Computed properties of Y3CuSi2Al3 (P-62m)

This crystal was built from Y3CuGa2Al3 (P-62m; itself a constructed crystal) by replacing Ga by Si.

The geometry is from r2SCAN (our DFT code, 500 eV cutoff) under symmetry constraints. Values from PBEsol (our DFT code) and the machine-learned potential PET-OMAD-S follow a separate relaxation.

Computing times, on virtual CPUs of a shared AMD EPYC server
Method | k-points | One run
r2SCAN (our DFT code) | 5×5×7 | 39 s on 1 CPU
PBEsol (our DFT code) | 5×5×7 | 20 s on 1 CPU
MS0 (VASP) | 5×5×7 | not given
SCAN (GPAW) | 5×5×7 | not given
HSE06 (our DFT code) | 5×5×7 | 71 s on 4 CPUs
PET-OMAD-S | n/a | under 1 s on 1 CPU
One run is the wall time to compute the 9-atom cell from scratch, at fixed geometry with those k-points, plus any analysis of its bands, orbitals and charges, which differs between methods.

The resistivity is only the part that phonons cause in a perfect, ordered crystal, by the Boltzmann equation with harmonic phonons and no thermal expansion. In tests, half of 74 compounds measured 1.1 to 2 times r2SCAN's value, or 1.2 to 2.1 times PBEsol's, in part from their defects. A quarter measured more, carbides often several times as much, and a few about a third less than was computed. The mean over directions is the inverse of the mean conductivity, and is near a polycrystal's value.

data_Y3CuSi2Al3
_symmetry_space_group_name_H-M 'P-62m'
_symmetry_Int_Tables_number 189
_cell_length_a 6.923
_cell_length_b 6.923
_cell_length_c 4.157
_cell_angle_alpha 90
_cell_angle_beta 90
_cell_angle_gamma 120
loop_
_atom_site_label
_atom_site_fract_x
_atom_site_fract_y
_atom_site_fract_z
Al1 0 0.7649 0.5
Cu1 0 0 0
Si1 0.3333 0.6667 0.5
Y1 0 0.4055 0

At 0 K, r2SCAN finds no imaginary vibration in a supercell of 108 atoms.

Property | Method and value
Formation energy (eV/atom) | r2SCAN gives −0.695, PBEsol gives −0.688, PET-OMAD-S gives −0.699
Volume per atom (Å³) | r2SCAN gives 19.17, PBEsol gives 18.70, PET-OMAD-S gives 18.64
Resistivity from phonons at 300 K (mean over directions), in μΩ cm | r2SCAN gives 36.2, PBEsol gives 36.4
Bulk modulus (GPa) | PBEsol gives 94, PET-OMAD-S gives 87

It has no band gap in r2SCAN. It has none in HSE06 either.